Relaxed crystal structures

W16C16H (Fmm2), no spin, relaxed in r2SCAN:
{"group": "Fmm2", "cell": {"a": 11.688, "b": 11.342, "c": 10.124}, "sites": [["H", "4a", 0, 0, 0.0001], ["W", "4a", 0, 0, 0.1726], ["W", "4a", 0, 0, 0.666], ["W", "8d", 0.2502, 0, 0.1666], ["W", "8c", 0, 0.2498, 0.1666], ["W", "8b", 0.25, 0.25, 0.1667], ["W", "8d", 0.1249, 0, 0.4173], ["W", "8d", 0.3707, 0, 0.4138], ["W", "16e", 0.125, 0.2502, 0.4169], ["C", "16e", 0.1266, 0.1254, 0.0844], ["C", "16e", 0.3751, 0.1252, 0.0834], ["C", "8c", 0, 0.1253, 0.3343], ["C", "8c", 0, 0.3744, 0.3311], ["C", "16e", 0.2496, 0.1253, 0.3333]]}

Ta2WC3 (Immm), relaxed in r2SCAN:
{"group": "Immm", "cell": {"a": 3.126, "b": 9.397, "c": 4.434}, "sites": [["W", "2a", 0, 0, 0], ["Ta", "4g", 0, 0.3355, 0], ["C", "2c", 0.5, 0.5, 0], ["C", "4h", 0, 0.333, 0.5]]}

TiTaWC3 (P3m1), relaxed in r2SCAN:
{"group": "P3m1", "cell": {"a": 3.1, "c": 7.59}, "sites": [["Ti", "1a", 0, 0, 0], ["C", "1c", "2/3", "1/3", 0.1671], ["Ta", "1b", "1/3", "2/3", 0.3359], ["C", "1a", 0, 0, 0.5079], ["W", "1c", "2/3", "1/3", 0.6738], ["C", "1b", "1/3", "2/3", 0.8368]]}

WC (P63/mmc), no spin, relaxed in r2SCAN:
{"group": "P6_3/mmc", "cell": {"a": 2.909, "c": 5.728}, "sites": [["W", "2a", 0, 0, 0], ["C", "2c", "1/3", "2/3", 0.25]]}

Ta2WC3 (R-3m), relaxed in r2SCAN:
{"group": "R-3m", "cell": {"a": 3.072, "c": 24.448}, "sites": [["W", "3a", 0, 0, 0], ["Ta", "6c", 0, 0, 0.1157], ["C", "3b", 0, 0, 0.5], ["C", "6c", 0, 0, 0.2782]]}

TaWSi3P (Amm2), relaxed in r2SCAN:
{"group": "Amm2", "cell": {"a": 4.579, "b": 4.577, "c": 7.902}, "sites": [["Ta", "2a", 0, 0, 0], ["W", "2b", 0.5, 0, 0.4969], ["P", "2a", 0, 0, 0.3402], ["Si", "2a", 0, 0, 0.6707], ["Si", "2b", 0.5, 0, 0.8329], ["Si", "2b", 0.5, 0, 0.1627]]}

TaWReC2N (Amm2), relaxed in r2SCAN:
{"group": "Amm2", "cell": {"a": 2.836, "b": 2.896, "c": 15.169}, "sites": [["Ta", "2a", 0, 0, 0], ["W", "2a", 0, 0, 0.3306], ["Re", "2a", 0, 0, 0.667], ["C", "2b", 0.5, 0, 0.1126], ["N", "2b", 0.5, 0, 0.4421], ["C", "2b", 0.5, 0, 0.7772]]}

TaWTcC2N (Amm2), relaxed in r2SCAN:
{"group": "Amm2", "cell": {"a": 2.831, "b": 2.894, "c": 15.137}, "sites": [["Ta", "2a", 0, 0, 0], ["W", "2a", 0, 0, 0.3296], ["Tc", "2a", 0, 0, 0.6658], ["C", "2b", 0.5, 0, 0.1121], ["N", "2b", 0.5, 0, 0.4415], ["C", "2b", 0.5, 0, 0.7773]]}

TaWTcC2N (Amm2), relaxed in PBEsol:
{"group": "Amm2", "cell": {"a": 2.818, "b": 2.88, "c": 15.063}, "sites": [["Ta", "2a", 0, 0, 0], ["W", "2a", 0, 0, 0.3298], ["Tc", "2a", 0, 0, 0.6661], ["C", "2b", 0.5, 0, 0.1125], ["N", "2b", 0.5, 0, 0.4414], ["C", "2b", 0.5, 0, 0.777]]}

TaWReC2N (Pmm2), no spin, relaxed in r2SCAN:
{"group": "Pmm2", "cell": {"a": 2.835, "b": 2.9, "c": 15.138}, "sites": [["Ta", "1a", 0, 0, 0], ["Ta", "1b", 0, 0.5, 0.1704], ["Re", "1a", 0, 0, 0.3375], ["W", "1b", 0, 0.5, 0.5025], ["Re", "1a", 0, 0, 0.6677], ["W", "1b", 0, 0.5, 0.8321], ["N", "1c", 0.5, 0, 0.1122], ["C", "1d", 0.5, 0.5, 0.2836], ["C", "1c", 0.5, 0, 0.4476], ["C", "1d", 0.5, 0.5, 0.6132], ["C", "1c", 0.5, 0, 0.7781], ["N", "1d", 0.5, 0.5, 0.9435]]}

Ta3W3Re2C5N3 (Pmm2), relaxed in r2SCAN:
{"group": "Pmm2", "cell": {"a": 2.838, "b": 2.907, "c": 20.218}, "sites": [["Ta", "1a", 0, 0, 0], ["Ta", "1b", 0, 0.5, 0.1276], ["Re", "1a", 0, 0, 0.2531], ["W", "1b", 0, 0.5, 0.3755], ["Ta", "1a", 0, 0, 0.5026], ["Re", "1b", 0, 0.5, 0.6273], ["W", "1a", 0, 0, 0.751], ["W", "1b", 0, 0.5, 0.8748], ["N", "1c", 0.5, 0, 0.0842], ["C", "1d", 0.5, 0.5, 0.2125], ["C", "1c", 0.5, 0, 0.3357], ["N", "1d", 0.5, 0.5, 0.4591], ["C", "1c", 0.5, 0, 0.5868], ["C", "1d", 0.5, 0.5, 0.7099], ["C", "1c", 0.5, 0, 0.8337], ["N", "1d", 0.5, 0.5, 0.9584]]}

Ta4W5Re3C8N4 (Imm2), relaxed in r2SCAN:
{"group": "Imm2", "cell": {"a": 11.347, "b": 2.903, "c": 15.179}, "sites": [["Ta", "2a", 0, 0, 0], ["Ta", "4c", 0.2498, 0, 0.0005], ["Ta", "2b", 0, 0.5, 0.4999], ["W", "2a", 0, 0, 0.331], ["W", "4c", 0.2496, 0, 0.3312], ["W", "2b", 0, 0.5, 0.831], ["W", "2a", 0, 0, 0.6686], ["Re", "4c", 0.2502, 0, 0.6676], ["Re", "2b", 0, 0.5, 0.1675], ["C", "4c", 0.1244, 0, 0.1129], ["C", "4c", 0.373, 0, 0.1129], ["N", "4c", 0.1254, 0, 0.4425], ["N", "4c", 0.3747, 0, 0.4426], ["C", "4c", 0.126, 0, 0.7777], ["C", "4c", 0.3751, 0, 0.7776]]}

TaW2C2N (Amm2), no spin, relaxed in r2SCAN:
{"group": "Amm2", "cell": {"a": 2.849, "b": 2.926, "c": 15.183}, "sites": [["Ta", "2a", 0, 0, 0], ["W", "2a", 0, 0, 0.3324], ["W", "2a", 0, 0, 0.6675], ["C", "2b", 0.5, 0, 0.1123], ["N", "2b", 0.5, 0, 0.443], ["C", "2b", 0.5, 0, 0.7784]]}

Ta9W18C18N9H (Amm2), no spin, relaxed in r2SCAN:
{"group": "Amm2", "cell": {"a": 8.545, "b": 8.795, "c": 15.213}, "sites": [["H", "2a", 0, 0, 0.5581], ["Ta", "2a", 0, 0, 0], ["Ta", "4c", 0.3336, 0, 0.0001], ["Ta", "4d", 0, 0.3276, 0.9977], ["Ta", "8f", 0.3335, 0.3334, 0.0001], ["W", "2a", 0, 0, 0.3321], ["W", "4c", 0.3335, 0, 0.3323], ["W", "4d", 0, 0.3334, 0.3321], ["W", "8f", 0.3335, 0.3331, 0.3323], ["W", "2a", 0, 0, 0.6712], ["W", "4c", 0.3334, 0, 0.6677], ["W", "4d", 0, 0.3339, 0.6677], ["W", "8f", 0.3335, 0.3335, 0.6677], ["C", "2b", 0.5, 0, 0.1122], ["C", "4c", 0.1667, 0, 0.1124], ["C", "4e", 0.5, 0.3336, 0.1123], ["C", "8f", 0.1673, 0.3311, 0.113], ["N", "2b", 0.5, 0, 0.4432], ["N", "4c", 0.1671, 0, 0.4419], ["N", "4e", 0.5, 0.3332, 0.443], ["N", "8f", 0.1666, 0.3337, 0.4429], ["C", "2b", 0.5, 0, 0.7784], ["C", "4c", 0.167, 0, 0.7785], ["C", "4e", 0.5, 0.3332, 0.7785], ["C", "8f", 0.1668, 0.3336, 0.7784]]}

TaWTcC2N (Pmm2), relaxed in r2SCAN:
{"group": "Pmm2", "cell": {"a": 2.831, "b": 2.894, "c": 15.126}, "sites": [["Ta", "1a", 0, 0, 0], ["Ta", "1b", 0, 0.5, 0.171], ["Tc", "1a", 0, 0, 0.3369], ["W", "1b", 0, 0.5, 0.5023], ["Tc", "1a", 0, 0, 0.667], ["W", "1b", 0, 0.5, 0.8312], ["N", "1c", 0.5, 0, 0.1123], ["C", "1d", 0.5, 0.5, 0.2836], ["C", "1c", 0.5, 0, 0.4483], ["C", "1d", 0.5, 0.5, 0.6126], ["C", "1c", 0.5, 0, 0.7782], ["N", "1d", 0.5, 0.5, 0.9432]]}

TaWTcC2N (P3m1), relaxed in r2SCAN:
{"group": "P3m1", "cell": {"a": 2.909, "c": 17.009}, "sites": [["Ta", "1a", 0, 0, 0], ["N", "1b", "1/3", "2/3", 0.0835], ["Ta", "1a", 0, 0, 0.1715], ["C", "1b", "1/3", "2/3", 0.2582], ["Tc", "1a", 0, 0, 0.3373], ["C", "1c", "2/3", "1/3", 0.4224], ["W", "1a", 0, 0, 0.5023], ["C", "1c", "2/3", "1/3", 0.5866], ["Tc", "1a", 0, 0, 0.6667], ["C", "1b", "1/3", "2/3", 0.7531], ["W", "1a", 0, 0, 0.8303], ["N", "1b", "1/3", "2/3", 0.9144]]}

TaWTcC2N (Amm2), relaxed in r2SCAN:
{"group": "Amm2", "cell": {"a": 2.831, "b": 2.895, "c": 45.349}, "sites": [["Ta", "2a", 0, 0, 0], ["Ta", "2a", 0, 0, 0.5566], ["Ta", "2a", 0, 0, 0.1136], ["Tc", "2a", 0, 0, 0.6689], ["W", "2a", 0, 0, 0.2242], ["Tc", "2a", 0, 0, 0.7789], ["W", "2a", 0, 0, 0.334], ["Tc", "2a", 0, 0, 0.8888], ["W", "2a", 0, 0, 0.4437], ["N", "2b", 0.5, 0, 0.0374], ["N", "2b", 0.5, 0, 0.5942], ["C", "2b", 0.5, 0, 0.1512], ["C", "2b", 0.5, 0, 0.7061], ["C", "2b", 0.5, 0, 0.2608], ["C", "2b", 0.5, 0, 0.8159], ["C", "2b", 0.5, 0, 0.3707], ["C", "2b", 0.5, 0, 0.926], ["N", "2b", 0.5, 0, 0.4811]]}
